Relaxed crystal structures

TlAgHgTe2 (Pnma), relaxed in r2SCAN:
{"group": "Pnma", "cell": {"a": 11.03, "b": 4.654, "c": 12.036}, "sites": [["Tl", "4c", 0.241, 0.25, 0.2979], ["Hg", "4c", 0.0829, 0.25, 0.6265], ["Ag", "4c", 0.071, 0.25, 0.0343], ["Te", "4c", 0.452, 0.25, 0.6764], ["Te", "4c", 0.3292, 0.25, 0.019]]}

SrCu2Te2 (Pnma), relaxed in r2SCAN:
{"group": "Pnma", "cell": {"a": 10.285, "b": 4.302, "c": 11.121}, "sites": [["Sr", "4c", 0.2516, 0.25, 0.3133], ["Cu", "4c", 0.0499, 0.25, 0.5782], ["Cu", "4c", 0.0565, 0.25, 0.0454], ["Te", "4c", 0.481, 0.25, 0.6839], ["Te", "4c", 0.3195, 0.25, 0.029]]}

TlCuHgSe2 (Pnma), relaxed in r2SCAN:
{"group": "Pnma", "cell": {"a": 9.969, "b": 4.294, "c": 11.228}, "sites": [["Tl", "4c", 0.2595, 0.25, 0.3242], ["Hg", "4c", 0.0648, 0.25, 0.6373], ["Cu", "4c", 0.0809, 0.25, 0.0395], ["Se", "4c", 0.4558, 0.25, 0.6493], ["Se", "4c", 0.329, 0.25, 0.0267]]}
